Relaxed structures: amorphous SiO2/HfO2 with an oxide layer of 50% Ag and 50% La

Each slab has the added oxide between SiO2 below and HfO2 above. Learned potentials melted, quenched and relaxed it. DFT then relaxed only its middle, for up to 12 steps.

A slab (Ag4Hf24La4O104Si24), relaxed in r2SCAN:
160
Lattice="10.5 0 0 0 10.5 0 0 0 29" pbc="T T F"
O 5.676 0.878 5.247
O 5.989 3.707 5.379
O 4.788 8.552 5.463
O 7.83 5.786 5.655
O 5.156 6.067 6.01
Si 5.959 2.256 6.129
O -0.001 6.681 6.102
O 2.629 6.923 6.141
Si 5.198 10.013 6.066
Si 6.423 5.077 6.155
Si 4.192 7.309 6.369
O 2.158 2.069 6.524
O 1.403 4.589 6.519
Si 8.938 6.659 6.509
O 8.448 8.192 6.503
O 8.978 0.225 6.737
O 3.774 10.405 6.735
O 7.445 2.252 6.753
Si 1.363 6.176 6.842
O 10.113 2.678 7.045
O 6.44 9.789 7.087
O 4.737 2.256 7.229
Si 1.163 3.161 7.205
Si 3.377 1.341 7.319
Si 8.837 1.728 7.35
Si 8.029 9.513 7.295
O 6.666 4.734 7.749
O 8.926 6.031 8.02
O 4.245 7.67 7.967
O 1.363 6.406 8.47
O 6.693 7.176 8.59
Si 7.486 5.762 8.703
O 2.813 1.052 8.816
O 1.645 3.34 8.761
O 8.263 9.516 8.905
O 8.643 1.626 8.957
Si 5.213 7.354 9.207
O 4.85 5.823 9.497
Si 2.666 2.482 9.693
O 4.024 3.359 9.743
Ag 2.003 9.501 9.74
Si 8.367 0.327 9.875
Si 1.279 6.201 10.121
O 7.456 5.234 10.269
Si 4.087 4.811 10.447
O 4.925 8.312 10.438
O 6.952 0.524 10.594
O 0.028 5.374 10.645
O 2.612 5.37 10.71
O 9.653 0.087 10.794
O 1.324 7.697 10.792
O 2.258 2.071 11.162
Ag 9.415 7.904 11.297
O 4.583 1.134 11.595
O 5.128 4.722 11.721
Si 6.749 5.048 11.733
Si 6.031 0.498 11.92
Si 4.622 8.623 12.027
Si 2.942 0.83 12.142
O 3.359 9.642 12.147
O 1.365 0.116 12.171
Si 10.273 0.43 12.305
O 5.924 9.466 12.481
O 7.398 3.796 12.571
O 6.851 6.415 12.636
La 10.398 4.29 12.734
O 9.946 1.9 12.809
O 4.097 7.397 12.886
O 6.872 1.238 13.079
O 9.389 6.472 13.13
O 9.732 9.634 13.149
La 1.574 8.146 13.337
O 3.055 1.584 13.588
O 1.604 5.755 13.639
Si 6.931 2.694 13.757
Si 8.004 6.64 13.912
O 5.369 3.024 14.203
La 4.788 5.752 14.384
Si 3.863 2.457 14.684
O 7.912 7.953 14.839
O 3.174 3.917 14.898
O 7.46 5.414 14.857
O 7.917 2.62 15.006
O 1.224 9.825 14.99
O 10.274 4.511 15.188
La 9.237 10.123 15.384
Hf 1.662 5.086 15.54
O 2.786 6.802 15.814
O 3.817 1.522 15.981
O 5.472 7.088 15.952
O 1.098 2.357 16.308
Hf 8.484 4.195 16.28
Hf 1.904 0.504 16.417
Hf 7.261 7.344 16.945
O 8.874 5.99 17.083
O 8.459 8.911 17.182
Ag 5.364 2.399 17.34
Hf 3.965 7.754 17.299
O 6.706 4.261 17.392
O 3.089 9.665 17.391
O 0.137 10.317 17.375
O 2.106 4.665 17.576
O 5.82 8.684 17.819
O 9.611 3.633 17.952
Hf 1.046 3.053 18.164
O 4.571 6.108 18.309
O 6.817 1.147 18.414
O 2.107 1.392 18.616
Hf 9.721 9.048 18.805
O 7.359 6.562 18.92
O 2.644 7.543 18.886
O 10.224 7.205 18.992
Hf 6.093 5.004 19.189
Hf 9.305 5.475 19.152
Hf 6.266 10.041 19.245
Hf 2.567 10.088 19.346
Hf 2.766 5.616 19.359
Ag 8.529 1.798 19.754
O 0.875 4.466 19.784
O 7.856 4.188 19.922
O 4.265 4.261 19.893
O 8.024 9.376 19.869
O 0.808 9.537 19.936
O 4.395 9.664 19.918
O 2.601 0.284 21.516
O 6.1 0.288 21.517
O 9.593 0.289 21.517
O 2.602 5.534 21.515
O 6.099 5.537 21.515
O 9.593 5.538 21.516
O 2.605 3.008 21.707
O 6.106 3.011 21.713
O 9.605 3.012 21.713
O 2.606 8.259 21.709
O 6.106 8.261 21.713
O 9.604 8.263 21.713
Hf 0.855 4.125 22
Hf 4.355 4.126 22
Hf 7.854 4.128 22.002
Hf 0.856 9.375 22
Hf 4.356 9.375 22.001
Hf 7.854 9.378 22.004
Hf 2.605 1.539 23.1
Hf 6.105 1.54 23.103
Hf 9.604 1.542 23.102
Hf 2.606 6.788 23.098
Hf 6.106 6.788 23.102
Hf 9.604 6.791 23.101
O 0.852 0.246 23.47
O 4.356 0.245 23.472
O 7.85 0.249 23.477
O 0.858 2.687 23.526
O 4.353 2.687 23.527
O 7.856 2.69 23.528
O 0.852 5.495 23.468
O 4.355 5.494 23.471
O 7.85 5.498 23.474
O 0.858 7.936 23.526
O 4.355 7.936 23.527
O 7.856 7.939 23.529

A slab (Ag4Hf24La4O104Si24), relaxed in r2SCAN:
160
Lattice="10.5 0 0 0 10.5 0 0 0 29" pbc="T T F"
O 1.223 1.496 5.301
O 0.797 4.043 5.294
O 8.543 4.627 5.27
O 10.306 6.548 5.292
O 5.775 4.204 5.531
O 3.434 2.932 5.586
O 0.224 9.252 5.63
Si 10.056 5 5.775
Si 1.808 2.898 5.91
Si 1.114 0.074 6.083
Si 7.151 4.893 6.094
O 6.842 6.506 6.126
O 2.092 7.518 6.122
O 2.669 10.062 6.136
Si 0.482 7.724 6.174
O 4.549 8.046 6.432
Si 4.738 3.371 6.488
Si 3.081 8.616 6.77
Si 5.918 7.465 7.063
O 5.706 2.26 7.259
O 10.038 4.964 7.406
O 0.391 0.531 7.451
O 1.788 3.089 7.548
O 7.397 4.171 7.541
O 6.677 8.809 7.545
O 8.363 1.619 7.636
O 4.088 4.281 7.685
O 0.072 7.45 7.75
Si 7.131 2.637 8.025
Si 9.507 0.617 8.258
O 2.691 8.867 8.335
Si 2.647 4.184 8.42
O 1.87 5.605 8.41
Si 0.286 5.98 8.43
O 5.611 6.534 8.356
O 8.942 9.605 8.363
Si 7.537 9.067 8.891
O 6.898 2.481 9.585
O 9.798 1.208 9.748
O 7.616 7.716 9.729
O 6.77 10.252 9.702
Si 6.561 6.469 9.756
Ag 1.65 1.123 9.878
O 2.461 3.51 9.884
O 10.137 5.742 9.863
Si 2.526 8.859 9.997
O 7.552 5.25 10.168
O 3.103 7.384 10.441
O 1.019 9.119 10.395
Si 6.646 1.158 10.485
O 3.382 10.129 10.734
O 9.263 3.44 10.941
Si 9.031 5.044 10.855
O 5.566 6.684 10.978
O 5.233 1.372 11.127
Si 9.291 1.848 11.173
Si 4.033 6.48 11.41
Si 2.645 3.706 11.521
O 3.813 4.866 11.482
O 7.831 1.236 11.586
Ag 10.444 7.68 11.585
Si 3.918 0.764 11.856
O 2.983 2.149 11.94
O 10.275 1.301 12.299
O 9.334 5.729 12.278
O 1.441 4.292 12.394
O 3.885 7.09 12.876
O 4.349 0.224 13.264
O 1.319 6.885 13.791
Si 10.15 1.469 13.943
Hf 0.187 5.058 13.859
O 10.031 3.115 14.079
Si 2.902 7.027 14.139
Ag 5.862 4.958 14.528
O 0.901 0.687 14.614
La 6.217 0.777 14.639
O 8.723 1.013 14.594
O 3.154 8.431 14.951
O 5.855 2.906 15.124
O 3.504 5.987 15.207
O 9.002 5.681 15.252
O 6.485 6.923 15.332
O 1.146 4.641 15.535
O 8.871 8.25 15.47
La 0.6 8.726 15.51
Si 8.053 6.914 15.874
Hf 4.739 7.824 16.14
O 6.023 9.442 16.124
La 8.904 3.363 16.232
La 2.261 1.516 16.552
Ag 8.835 10.361 16.589
O 4.593 1.237 16.959
O 6.996 4.568 16.989
Hf 2.35 5.308 17.002
Hf 5.449 3.113 17.144
O 3.473 3.649 17.135
O 7.137 1.689 17.23
O 1.182 7.096 17.218
O 0.868 10.172 17.207
O 0.276 2.392 17.315
O 4.11 6.538 17.598
O 7.904 6.932 17.555
O 3.963 9.093 17.602
Hf 5.629 10.272 18.001
O 0.942 4.758 18.502
O 7.673 9.99 18.475
O 8.898 3.461 18.897
Hf 7.46 5.024 18.905
O 6.259 3.399 19.069
O 9.806 8.601 19.15
Hf 7.635 1.731 19.208
Hf 0.401 2.948 19.201
Hf 0.611 6.915 19.151
Hf 3.858 7.769 19.227
Hf 0.672 10.139 19.152
O 1.814 1.349 19.306
Hf 7.754 8.104 19.266
O 5.737 8.668 19.312
O 2.039 8.742 19.438
O 5.871 0.9 19.708
O 9.573 1.052 19.707
O 9.195 6.172 19.706
O 2.477 6.292 19.747
O 6.169 6.266 19.711
O 0.619 2.311 21.345
O 4.125 2.307 21.34
O 7.63 2.307 21.34
O 4.135 7.562 21.345
O 7.629 7.56 21.349
O 0.628 7.563 21.354
O 0.626 5.037 21.543
O 4.129 5.034 21.531
O 7.628 5.032 21.54
O 0.624 10.282 21.546
O 4.125 10.282 21.539
O 7.628 10.279 21.541
Hf 2.375 0.899 21.828
Hf 5.877 0.896 21.822
Hf 9.375 0.899 21.829
Hf 2.379 6.153 21.829
Hf 5.879 6.151 21.828
Hf 9.376 6.152 21.835
Hf 0.625 3.564 22.93
Hf 4.127 3.564 22.922
Hf 7.626 3.56 22.926
Hf 0.626 8.815 22.939
Hf 4.128 8.813 22.932
Hf 7.626 8.812 22.936
O 2.374 2.272 23.296
O 5.878 2.268 23.291
O 9.372 2.269 23.302
O 2.385 7.521 23.304
O 5.878 7.518 23.305
O 9.376 7.52 23.311
O 2.38 4.712 23.351
O 5.874 4.71 23.352
O 9.374 4.711 23.359
O 2.376 9.964 23.36
O 5.876 9.962 23.355
O 9.374 9.963 23.363

A slab (Ag4Hf24La4O104Si24), relaxed in r2SCAN:
160
Lattice="10.5 0 0 0 10.5 0 0 0 29" pbc="T T F"
O 5.078 5.465 5.227
O 4.267 8.167 5.174
O 4.216 2.88 5.302
O 3.462 0.288 5.417
O 9.48 2.924 5.614
O 1.594 2.156 5.696
O 6.843 3.628 5.666
O 1.657 8.867 5.813
Si 5.261 3.991 5.927
Si 5.203 6.975 5.853
Si 3.259 9.254 5.924
O 10.28 0.239 6.049
Si 3.172 1.799 5.973
O 6.788 7.422 5.955
O 8.656 5.58 6.136
Si 0.085 1.847 6.245
Si 8.335 3.964 6.241
O 9.494 8.159 6.185
Si 0.212 9.227 6.536
Si 8.275 7.118 6.617
O 4.516 6.729 7.293
O 4.916 3.97 7.539
O 3.715 9.208 7.494
O 3.427 1.845 7.584
O 0.013 2.103 7.846
O 8.313 3.641 7.821
O 8.092 7.309 8.237
O 0.502 9.185 8.155
Si 3.869 7.798 8.292
Si 4.4 2.756 8.512
Si 9.313 2.744 8.715
O 2.362 7.375 8.72
O 5.733 1.923 8.908
O 8.363 1.508 9.29
Si 1.023 8.083 9.291
O 10.385 6.873 9.361
O 4.964 8.169 9.439
O 3.571 3.467 9.705
Si 8.83 7.124 9.651
Si 6.875 1.487 9.968
O 9.981 3.472 9.952
O 6.464 10.441 10.33
Si 5.436 9.195 10.596
O 7.909 6.19 10.669
O 8.649 8.399 10.739
O 1.248 8.705 10.725
Ag 10.064 10.21 11.026
O 6.96 2.563 11.204
O 4.047 9.807 11.159
Si 3.079 3.438 11.258
Si 0.019 3.224 11.449
O 1.499 3.864 11.417
O 3.383 1.844 11.612
Si 7.624 7.466 11.691
O 6.205 8.225 11.658
O 0.236 1.673 11.977
Si 3.526 0.357 12.262
O 3.917 4.254 12.325
Ag 2.621 7.832 12.254
O 9.273 3.756 12.356
Si 7.777 3.069 12.579
O 2.062 0.028 12.883
O 7.985 7.141 13.218
O 4.614 0.493 13.432
Si 1.032 1.222 13.391
O 7.89 1.705 13.411
O 6.848 4.105 13.414
O 4.308 7.718 13.711
La 4.792 2.732 13.781
O 1.835 2.502 13.963
Ag 6.003 9.394 14.14
O 10.241 7.686 14.411
O 0.102 0.564 14.504
Si 8.628 7.67 14.639
O 8.028 9.117 14.998
O 2.211 7.592 15.226
Si 3.857 7.706 15.232
La 8.462 0.93 15.39
La 6.62 5.037 15.603
Si 0.697 7.636 15.727
Ag 2.158 10.455 15.744
La 1.625 3.946 15.773
O 8.339 6.527 15.792
O 6.458 2.648 15.907
O 3.772 2.971 15.899
O 4.45 6.37 16.033
O 4.217 9.128 16.011
O 10.076 2.905 16.32
O 0.424 6.225 16.516
O 0.287 8.927 16.644
Hf 5.088 2.393 17.321
O 6.088 0.516 17.567
O 3.497 0.861 17.848
O 5.517 4.466 17.757
O 8.166 4.47 17.805
O 2.789 4.694 17.807
Hf 9.398 6.189 17.916
O 8.868 0.821 18.002
O 5.663 7.755 17.96
O 3.106 7.899 18.014
O 8.323 7.963 17.998
Hf 4.64 9.528 18.015
Hf 9.641 2.882 18.224
Hf 4.297 6.148 18.16
Hf 9.742 9.398 18.352
O 0.975 2.344 18.846
O 0.066 4.677 18.804
O 0.127 7.502 18.991
O 6.002 2.492 19.272
O 0.914 9.952 19.285
Hf 7.171 0.792 19.379
Hf 2.314 0.955 19.463
Hf 1.911 4.254 19.486
Hf 6.896 4.379 19.461
Hf 6.966 7.798 19.521
Hf 1.924 8.067 19.547
O 5.984 9.638 19.666
O 5.727 6.049 19.75
O 8.43 2.679 19.932
O 2.912 6.134 19.933
O 8.319 6.099 19.878
O 3.34 9.651 19.939
O 3.203 2.72 20.016
O 8.505 9.621 19.998
O 2.001 0.899 21.617
O 7.25 0.896 21.617
O 2.001 4.397 21.619
O 7.248 4.398 21.619
O 2 7.898 21.616
O 7.251 7.894 21.616
O 4.528 0.898 21.818
O 9.78 0.895 21.817
O 4.528 4.401 21.817
O 9.778 4.392 21.818
O 4.529 7.898 21.815
O 9.779 7.895 21.815
Hf 3.418 2.649 22.102
Hf 8.667 2.643 22.103
Hf 3.417 6.149 22.102
Hf 8.668 6.144 22.102
Hf 3.418 9.647 22.102
Hf 8.669 9.646 22.102
Hf 0.756 0.893 23.205
Hf 6.003 0.896 23.204
Hf 0.754 4.392 23.204
Hf 6.003 4.398 23.205
Hf 0.753 7.894 23.203
Hf 6.006 7.896 23.203
O 2.052 2.645 23.575
O 4.858 2.65 23.63
O 7.298 2.645 23.574
O 10.11 2.643 23.629
O 2.052 6.148 23.576
O 7.302 6.149 23.576
O 10.111 6.144 23.627
O 4.861 6.15 23.629
O 2.052 9.645 23.575
O 4.86 9.646 23.629
O 7.3 9.649 23.573
O 10.11 9.644 23.628

A slab (Ag4Hf24La4O104Si24), relaxed in r2SCAN:
160
Lattice="10.5 0 0 0 10.5 0 0 0 29" pbc="T T F"
O 6.141 0.869 5.237
O 5.346 5.989 5.415
O 4.824 8.987 5.357
O 8.602 1.873 5.523
O 6.362 3.542 5.463
O 3.577 0.885 5.857
Si 7.016 2.098 5.863
Si 4.957 0.007 5.965
O 0.947 1.643 5.997
O 10.083 3.88 5.986
O 9.335 6.486 6.047
Si 5.143 7.518 6.024
O 1.465 5.712 6.091
Si 9.977 2.309 6.332
Si 5.979 4.816 6.393
Si 10.425 5.354 6.543
O 6.708 7.78 6.505
O 1.809 9.721 6.649
Si 2.174 0.802 6.677
Si 7.979 6.825 6.923
O 3.753 7.246 6.888
O 7.331 5.355 7.112
Si 2.366 6.455 7.242
O 6.782 2.084 7.476
O 5.356 10.391 7.562
O 5.014 4.557 7.673
O 1.222 7.476 7.787
O 9.706 1.882 7.879
Si 1.21 9.049 7.997
O 10.347 5.186 8.158
O 8.545 7.534 8.243
Si 6.513 0.741 8.333
O 2.41 1.189 8.274
O 10.334 9.829 8.272
O 2.702 5.34 8.369
O 7.905 10.429 8.352
Si 9.359 0.531 8.713
Si 4.13 4.897 8.99
O 2.143 9.437 9.341
Si 2.425 0.511 9.723
O 4.218 3.357 9.677
Si 10.18 5.57 9.71
O 6.124 1.3 9.779
Si 8.075 7.548 9.855
O 0.614 6.833 10.117
O 4.462 5.916 10.174
O 8.707 6.048 10.243
O 6.539 7.681 10.178
O 9.488 0.551 10.315
O 3.822 0.812 10.46
Si 4.889 2.123 10.506
Ag 5.27 9.284 10.543
O 0.238 4.31 10.564
O 1.363 1.118 10.733
O 8.87 8.657 10.815
Si 9.864 9.817 11.376
Si 3.723 5.983 11.645
Si 1.132 7.215 11.574
O 2.736 7.31 11.625
O 2.705 4.676 11.721
Si 1.116 4.425 11.926
O 5.362 2.437 11.972
O 0.523 8.69 11.951
Si 0.992 1.382 12.307
O 10.18 0.416 12.594
O 0.875 2.975 12.626
O 0.657 5.929 12.554
O 4.753 6.094 12.836
Ag 6.139 8.034 12.894
Ag 6.439 4.835 13.033
O 2.209 0.786 13.126
Ag 8.678 6.27 13.159
O 8.362 4.066 13.711
O 4.144 9.367 13.733
La 6.39 1.596 13.921
O 7.183 9.918 14.016
Si 3.312 0.18 14.141
O 4.238 1.325 14.739
O 9.068 7.52 14.84
La 0.628 8.431 14.963
O 6.441 3.583 15.348
Si 8.096 3.691 15.284
O 5.905 7.789 15.424
O 2.392 10.022 15.36
O 8.702 2.193 15.492
O 2.512 7.217 15.618
Hf 7.758 8.841 15.574
Hf 4.048 8.482 15.735
O 9.61 9.977 15.923
O 8.406 4.836 16.435
La 5.879 5.648 16.659
Hf 9.195 1.008 17.209
La 2.476 1.107 17.189
O 3.782 4.797 17.248
O 4.461 9.932 17.213
O 7.303 10.05 17.225
O 0.378 2.11 17.422
O 0.656 4.998 17.427
O 7.824 7.438 17.368
O 0.51 7.585 17.438
O 4.128 7.396 17.535
O 4.386 2.208 17.578
O 7.496 2.061 17.693
Hf 9.453 6.151 17.709
Hf 2.362 6.146 17.75
Hf 5.851 0.893 18.009
O 6.024 4.613 18.728
O 2.242 9.854 18.704
O 9.491 9.985 18.718
Hf 0.604 3.501 18.988
Hf 4.1 3.652 18.983
Hf 4.172 8.739 19.03
Hf 7.557 8.698 18.991
Hf 7.639 3.459 19.138
O 9.222 4.758 19.099
Hf 0.571 8.807 19.086
O 2.346 4.777 19.294
O 2.342 2.287 19.387
O 5.86 10.008 19.414
O 9.389 2.252 19.524
O 2.371 7.434 19.464
O 5.913 7.531 19.486
O 9.342 7.45 19.483
O 5.857 2.22 19.604
O 7.618 8.631 21.148
O 0.616 3.381 21.155
O 4.11 3.383 21.153
O 7.618 3.38 21.152
O 0.615 8.63 21.15
O 4.11 8.633 21.15
O 0.619 0.854 21.345
O 4.118 0.858 21.344
O 7.619 0.856 21.346
O 0.621 6.103 21.346
O 4.118 6.107 21.345
O 7.62 6.105 21.34
Hf 2.368 1.975 21.638
Hf 5.869 1.973 21.636
Hf 9.37 1.972 21.638
Hf 2.368 7.224 21.637
Hf 5.87 7.222 21.631
Hf 9.37 7.222 21.633
Hf 0.619 4.637 22.739
Hf 4.118 4.64 22.736
Hf 7.62 4.639 22.733
Hf 0.618 9.886 22.735
Hf 4.117 9.889 22.734
Hf 7.619 9.885 22.733
O 2.367 3.348 23.11
O 5.867 3.348 23.104
O 9.369 3.345 23.108
O 2.366 8.597 23.106
O 5.868 8.596 23.099
O 9.368 8.594 23.102
O 2.369 0.539 23.164
O 5.868 0.537 23.163
O 9.369 0.535 23.165
O 2.371 5.79 23.166
O 5.871 5.788 23.16
O 9.367 5.788 23.162

A slab (Ag4Hf24La4O104Si24), relaxed in r2SCAN:
160
Lattice="10.5 0 0 0 10.5 0 0 0 29" pbc="T T F"
O 1.266 4.502 5.232
O 0.423 7.21 5.34
O 9.204 5.132 5.409
O 2.024 1.841 5.558
O 6.231 4.824 5.597
O 1.295 9.807 5.625
O 7.524 7.031 5.666
O 6.347 9.361 5.747
Si 0.225 5.643 5.796
O 9.134 9.117 5.78
O 3.734 3.728 5.941
Si 7.704 5.474 6.003
Si 2.143 3.384 6.061
Si 0.193 8.676 6.065
O 3.873 10.435 6.149
Si 7.675 8.526 6.227
Si 2.305 0.413 6.291
Si 4.957 4.532 6.625
Si 5.14 9.681 6.822
O 4.251 5.845 7.264
O 0.579 5.734 7.39
O 1.551 3.405 7.603
O 7.866 5.01 7.552
O 4.654 8.32 7.561
O 0.396 8.59 7.657
O 5.615 3.677 7.842
O 2.048 0.667 7.875
O 7.579 8.41 7.853
O 5.914 10.472 8.024
O 7.849 2.363 8.291
Si 7.139 3.821 8.371
Si 4.088 7.032 8.351
Si 1.022 4.642 8.515
O 2.556 7.418 8.701
Si 7.001 9.549 8.847
Si 1.189 8.236 9.005
O 8.285 10.478 9.185
O 10.15 4.858 9.446
Si 2.295 0.555 9.476
Si 7.816 1.45 9.633
O 1.995 4.405 9.834
O 4.764 6.607 9.757
O 7.019 4.218 9.906
O 0.208 7.405 9.932
O 1.614 9.596 9.854
O 3.823 0.418 10.008
O 6.291 1.363 10.11
O 6.455 8.898 10.195
O 1.706 1.808 10.303
Si 9.984 6.099 10.519
O 8.38 6.337 10.664
O 8.693 1.906 10.863
Si 4.959 1.159 10.972
Si 1.599 3.291 11.013
Si 7.444 5.122 11.145
Si 4.813 6.502 11.381
O 0.11 3.267 11.62
O 4.524 2.426 11.746
O 6.093 5.645 11.839
Si 6.247 9.078 11.798
O 0.045 5.839 11.99
O 5.04 7.97 12.041
O 5.32 10.431 12.049
Si 9.149 2.845 12.094
O 3.465 6.001 12.067
O 8.157 4.148 12.215
O 2.408 3.649 12.337
O 7.487 9.049 12.749
La 2.856 9.22 12.669
O 1.063 8.019 12.939
Ag 5.849 3.451 13.196
Si 2.932 4.908 13.211
Si 0.485 6.584 13.395
O 9.011 2.102 13.499
Ag 7.027 1.017 13.572
Ag 0.254 1.115 13.907
O 1.712 5.65 13.978
O 2.002 0.159 14.096
O 4.062 4.451 14.231
O 9.847 6.673 14.517
Ag 3.858 2.48 14.945
O 3.833 8.791 14.877
La 8.731 8.776 14.9
O 6.981 10.47 15.51
O 6.806 7.731 15.776
O 0.454 8.897 15.757
Hf 2.218 9.674 15.908
O 3.818 0.693 16.035
Hf 5.482 9.261 16.008
La 0.279 6.856 17.106
O 2.548 8.216 17.42
O 8.811 8.223 17.394
La 7.383 1.563 17.56
O 9.447 2.914 17.591
O 8.758 5.565 17.599
O 5.486 0.028 17.736
O 1.848 0.187 17.699
O 2.204 5.545 17.733
Hf 7.254 6.907 17.732
O 5.297 8.089 17.699
O 9.301 0.289 17.804
O 5.529 5.593 17.793
Hf 3.761 1.347 17.939
O 2.205 2.679 18.161
O 5.074 2.772 18.152
Hf 3.808 6.711 18.206
Hf 0.323 1.632 18.33
O 0.326 8.266 19.142
Hf 9.055 4.256 19.178
Hf 9.05 9.349 19.181
O 7.393 3.09 19.297
Hf 1.851 4.325 19.326
Hf 5.753 4.273 19.321
Hf 2.013 9.278 19.303
O 7.268 8.168 19.36
Hf 5.598 9.342 19.381
O 7.27 0.168 19.718
O 3.749 0.264 19.695
O 0.235 3.016 19.75
O 0.258 5.523 19.664
O 7.314 5.565 19.749
O 3.727 8.08 19.708
O 0.355 0.23 19.829
O 3.785 5.237 19.755
O 2.039 4.327 21.415
O 5.542 4.318 21.418
O 9.038 4.322 21.415
O 2.034 9.573 21.414
O 5.54 9.569 21.42
O 9.03 9.572 21.418
O 2.039 1.597 21.616
O 5.539 1.594 21.623
O 9.037 1.597 21.619
O 2.037 6.849 21.6
O 5.536 6.843 21.608
O 9.034 6.846 21.604
Hf 0.286 0.483 21.904
Hf 3.787 0.483 21.91
Hf 7.288 0.48 21.911
Hf 0.285 5.732 21.893
Hf 3.785 5.73 21.898
Hf 7.286 5.728 21.898
Hf 2.039 3.068 23
Hf 5.541 3.065 23.005
Hf 9.041 3.068 23.003
Hf 2.035 8.313 22.994
Hf 5.537 8.31 22.998
Hf 9.035 8.311 22.997
O 0.29 1.917 23.431
O 3.788 1.917 23.437
O 7.29 1.914 23.439
O 0.288 4.357 23.366
O 3.786 4.356 23.37
O 7.291 4.355 23.373
O 0.287 7.161 23.42
O 3.783 7.161 23.424
O 7.286 7.159 23.425
O 0.282 9.602 23.369
O 3.782 9.601 23.372
O 7.284 9.599 23.378

A slab (Ag4Hf24La4O104Si24), relaxed in r2SCAN:
160
Lattice="10.5 0 0 0 10.5 0 0 0 29" pbc="T T F"
O 4.432 2.27 5.238
O 1.666 3.479 5.355
O 6.175 0.134 5.524
O 9.395 3.806 5.583
O 7.003 2.709 5.656
O 8.606 9.774 5.907
Si 5.783 1.675 5.966
Si 3.135 2.977 5.971
O 7.207 5.324 6.198
O 6.801 7.912 6.18
O 0.163 8.031 6.23
Si 0.353 3.848 6.307
Si 7.929 3.869 6.309
Si 7.053 9.508 6.35
O 0.58 0.2 6.464
O 3.737 4.37 6.537
Si 10.016 9.482 6.647
O 2.503 6.864 6.683
O 0.433 5.36 6.923
O 2.725 1.775 6.977
Si 6.63 6.561 7.085
Si 0.928 6.899 7.136
Si 3.577 5.791 7.282
O 5.041 6.431 7.374
Si 1.262 1.297 7.467
O 0.365 2.667 7.453
O 5.627 1.62 7.6
O 8.175 3.65 7.896
O 6.676 9.743 7.923
O 9.646 9.429 8.215
O 7.392 6.573 8.53
Si 6.426 0.661 8.658
O 2.892 5.455 8.714
O 0.65 7.372 8.692
O 1.536 0.612 8.895
O 7.923 1.244 8.92
Si 7.795 2.86 9.251
Si 10.237 8.498 9.398
O 6.257 3.071 9.819
Si 7.695 7.103 10.009
O 5.776 0.262 10.082
O 9.153 7.702 10.23
Si 1.584 0.017 10.36
O 8.766 3.432 10.403
Si 3.128 5.519 10.358
O 6.691 8.289 10.355
O 0.441 9.391 10.528
O 2.976 9.718 10.455
O 3.462 7.092 10.684
O 4.435 4.664 10.855
O 7.646 5.872 11.006
Si 6.259 9.619 11.127
O 1.779 5.084 11.221
Si 5.538 3.462 11.273
O 1.368 1.197 11.406
Si 3.42 8.522 11.437
Si 8.265 4.486 11.554
O 4.932 9.057 11.895
O 4.74 2.424 12.186
O 6.869 3.9 12.169
O 9.677 4.797 12.311
O 7.243 10.17 12.273
Si 0.802 4.755 12.535
O 2.702 8.527 12.86
Si 1.081 1.557 12.957
O 1.211 3.22 13.008
O 10.246 0.893 13.522
Ag 3.885 6.836 13.548
O 1.141 5.758 13.767
Hf 8.261 0.258 13.909
O 2.309 1.044 13.887
La 4.437 10.23 14.036
O 8.029 2.234 14.145
Ag 10.269 7.441 14.125
La 3.637 3.228 14.193
O 7.617 4.951 14.821
O 4.478 5.327 14.842
O 9.286 9.232 14.783
O 6.673 0.037 15.16
Si 7.917 3.408 15.232
O 4.449 1.521 15.437
O 3.622 8.71 15.592
La 1.028 10.258 15.803
La 2.317 6.156 16.083
O 6.554 3.136 16.162
O 9.208 3.354 16.225
O 2.473 3.756 16.202
Hf 6.066 5.434 16.183
O 5.871 7.477 16.222
Ag 9.565 5.835 16.377
Ag 8.305 8.497 16.617
Hf 5.974 1.233 16.753
Si 4.635 8.343 16.834
O 1.077 8.247 16.911
O 10.297 0.806 17.369
O 2.336 0.821 17.536
O 7.585 5.698 17.499
O 5.053 9.763 17.541
O 4.78 4.841 17.631
O 0.87 5.874 17.846
O 3.813 7.337 17.834
O 7.722 1.136 17.873
Hf 2.876 2.783 17.882
Hf 9.332 2.508 18.039
O 4.698 1.857 18.213
O 0.825 2.862 18.575
O 7.803 8.317 18.77
Hf 1.016 7.936 18.891
Hf 0.939 0.54 19.175
O 9.235 4.265 19.156
Hf 4.147 0.147 19.295
O 2.791 4.251 19.305
Hf 4.169 5.803 19.267
Hf 7.966 6.284 19.28
O 2.374 9.427 19.323
O 10.19 9.393 19.263
Hf 8.038 10.235 19.406
Hf 0.718 4.776 19.493
O 6.125 0.299 19.822
O 9.501 1.322 19.86
O 2.697 1.485 19.923
O 6.027 6.446 19.879
O 2.384 6.671 19.913
O 9.92 6.696 19.861
O 0.859 0.12 21.509
O 4.361 0.124 21.509
O 7.867 0.12 21.51
O 0.858 5.37 21.51
O 4.357 5.373 21.508
O 7.867 5.372 21.51
O 0.859 2.648 21.706
O 7.856 2.649 21.707
O 4.355 2.651 21.702
O 0.855 7.898 21.709
O 4.355 7.9 21.706
O 7.852 7.897 21.708
Hf 2.606 1.537 21.993
Hf 6.105 1.539 21.994
Hf 9.607 1.535 21.993
Hf 2.604 6.788 21.995
Hf 6.103 6.787 21.996
Hf 9.604 6.785 21.996
Hf 0.858 4.122 23.095
Hf 4.356 4.123 23.093
Hf 7.859 4.122 23.094
Hf 0.856 9.373 23.095
Hf 4.356 9.373 23.094
Hf 7.856 9.372 23.095
O 2.606 0.168 23.466
O 6.108 0.167 23.464
O 9.608 0.166 23.467
O 2.608 2.976 23.519
O 6.104 2.977 23.519
O 9.608 2.976 23.517
O 2.606 5.418 23.467
O 6.107 5.416 23.465
O 9.608 5.416 23.47
O 2.607 8.227 23.52
O 6.102 8.226 23.522
O 9.603 8.225 23.519
